Relaxed structures from a DFT study of the gas-phase ligand exchange MoOCl3 + AlH3 → MoH(O)Cl2 + AlH2Cl

They can include metastable forms and fragments. Learned potentials proposed many of the starting structures.

A free molecule (3 Cl, 1 Mo and 1 O atoms, doublet), relaxed in ωB97X-D3(BJ):
5
pbc="F F F"
Mo 0.058 0.04 -0.201
Cl -0.29 0.984 1.799
Cl 1.661 -1.467 0.241
Cl -1.947 -0.846 -0.683
O 0.518 1.29 -1.155

A free molecule (2 Cl, 1 H, 1 Mo and 1 O atoms, doublet), relaxed in ωB97X-D3(BJ):
5
pbc="F F F"
Mo 0.077 0.1 -0.159
Cl 0.926 -1.939 -0.587
Cl -2.107 0.487 -0.534
H 0.005 -0.026 1.495
O 1.1 1.378 -0.216

The products' complex (1 Al, 3 Cl, 3 H, 1 Mo and 1 O atoms, doublet), relaxed in ωB97X-D3(BJ):
9
pbc="F F F"
Mo 0.835 0.891 -0.263
Cl -2.848 -1.311 -0.013
Cl 0.452 3.114 -0.01
Cl -0.344 0.358 1.848
O 2.426 0.526 -0.298
Al -0.831 -1.371 0.528
H -0.061 -0.562 -0.815
H 0.415 1.022 -1.88
H -0.043 -2.667 0.903

An intermediate (1 Al, 3 Cl, 3 H, 1 Mo and 1 O atoms, doublet), relaxed in ωB97X-D3(BJ):
9
pbc="F F F"
Mo 0.499 0.17 1.065
Cl 0.162 1.68 -0.825
Cl 0.386 2.023 2.393
Cl -0.597 -1.134 2.563
O 2.032 -0.371 0.983
Al -0.548 -0.286 -1.67
H 0.59 -0.957 -2.518
H -2.093 -0.222 -1.947
H -0.431 -0.903 -0.045

The reactants' complex (1 Al, 3 Cl, 3 H, 1 Mo and 1 O atoms, doublet), relaxed in ωB97X-D3(BJ):
9
pbc="F F F"
Mo 0.31 -0.835 0.578
Cl -0.308 -0.159 2.619
Cl 1.945 -2.22 1.337
Cl -0.853 -2.466 -0.418
O 1.168 0.272 -0.415
Al -0.283 1.366 -0.986
H -0.225 2.757 -0.255
H -1.13 0.224 0.031
H -0.624 1.061 -2.491
